Relaxed point defects in NbGe2 (Cmcm)

Each is one defect in a periodic cell, named by the atoms that it adds and removes. Nearby atoms may have rearranged, and its site needn't be the most stable one. Unless it was free, the lattice is the bulk crystal's, which may come from another functional.

P in place of one Nb atom (Ge36Nb17P), relaxed in r2SCAN:
54
Lattice="5.5239 -7.4126 3.6809 0 0 -11.0428 0 14.8251 22.0857" pbc="T T T"
Ge 1.874 -0.883 -6.459
Ge 3.568 -3.711 -6.438
Ge 1.893 0.886 -4.597
Ge 0 3.687 -4.601
Nb 0.002 1.599 -2.841
Nb 5.522 -5.814 -2.681
Ge 3.653 -3.756 -2.731
Ge 1.873 -0.892 -2.742
Ge 0.007 3.691 -1.033
Nb 3.693 -1.692 -0.906
Ge 1.784 0.938 -0.894
Ge 3.661 -3.754 0.894
Ge 1.863 -0.842 0.918
P 0 2.322 0.92
Ge 1.956 3.701 0.917
Ge 0 6.434 0.92
Nb 3.681 -1.717 2.747
Ge 1.767 0.934 2.724
Nb 1.843 5.696 2.774
Nb 3.712 1.62 4.611
Ge 1.863 3.658 4.628
Ge 0.004 6.471 4.598
Ge 5.522 0.86 6.428
Ge 3.704 3.706 6.436
Nb 1.831 5.721 6.427
Ge 0 8.271 6.442
Nb 3.667 -1.691 6.453
Ge 5.517 -3.722 6.555
Nb 3.73 1.634 8.264
Ge 1.871 3.657 8.253
Nb 1.794 9.047 8.3
Ge 3.717 3.69 10.095
Nb 1.857 5.721 10.111
Ge 0.002 8.273 10.136
Ge 5.52 -0.941 11.966
Nb 3.765 1.633 11.962
Ge 5.52 3.74 11.975
Ge 3.65 6.53 11.98
Nb 1.812 9.033 11.953
Ge 0 11.15 11.963
Ge 3.703 3.679 13.832
Nb 5.517 5.796 13.794
Ge 3.757 8.346 13.84
Ge 1.821 11.091 13.776
Nb 0.007 13.209 13.813
Ge 3.661 6.571 15.646
Nb 1.759 9.045 15.645
Ge 0.004 11.152 15.632
Ge 3.74 8.35 17.458
Ge 1.807 11.102 17.512
Nb 0 13.21 17.485
Ge 3.651 6.521 19.306
Ge 3.631 8.299 21.161
Ge 1.82 11.119 21.171

P in place of one Ge atom (Ge35Nb18P), relaxed in r2SCAN:
54
Lattice="5.5239 -7.4126 3.6809 0 0 -11.0428 0 14.8251 22.0857" pbc="T T T"
Ge 1.82 -0.913 -6.453
Ge 3.686 -3.701 -6.443
Nb 0.003 1.655 -6.433
Ge 1.875 0.91 -4.619
Ge 0.003 3.701 -4.6
Ge 3.682 -3.698 -2.758
Nb 0.009 1.652 -2.776
Ge 1.82 -0.914 -2.747
Nb 3.684 -1.647 -0.918
Ge 1.851 0.909 -0.924
Ge 0.008 3.7 -0.919
Ge 3.685 -3.69 0.925
Ge 1.852 -0.892 0.932
Nb 0.008 1.644 0.918
Ge 1.848 3.713 0.926
Ge 0.001 6.522 0.923
Nb 3.693 -1.652 2.766
Ge 1.871 0.926 2.78
Ge 0 3.7 2.761
Nb 1.834 5.763 2.768
Ge 0.011 8.318 2.772
Nb 3.75 1.737 4.599
Ge 1.848 3.722 4.601
Ge 3.687 3.712 6.44
Ge 0.008 8.325 6.441
Nb 3.676 -1.655 6.45
Nb 1.843 5.763 6.452
Ge 5.518 -0.916 8.289
Nb 3.686 1.658 8.283
Ge 1.85 3.714 8.284
Ge 0.009 6.497 8.284
Nb 1.854 9.07 8.276
Ge 0.007 11.104 8.287
Ge 3.689 3.708 10.125
Nb 1.852 5.758 10.125
Ge 0.005 8.321 10.11
Nb 0.009 13.104 10.188
Nb 3.687 1.667 11.96
Ge 3.707 6.494 11.984
Nb 1.791 9.148 11.961
P 0.006 11.122 11.966
Ge 3.689 3.715 13.805
Ge 3.669 8.338 13.785
Ge 1.843 11.127 13.804
Ge 3.676 6.517 15.641
Nb 1.85 9.08 15.639
Ge 0.004 11.105 15.643
Nb 5.521 5.693 17.433
Ge 3.688 8.321 17.485
Ge 1.844 11.121 17.483
Nb 0.002 13.154 17.492
Ge 3.707 6.5 19.319
Ge 3.664 8.319 21.182
Ge 1.846 11.123 21.168
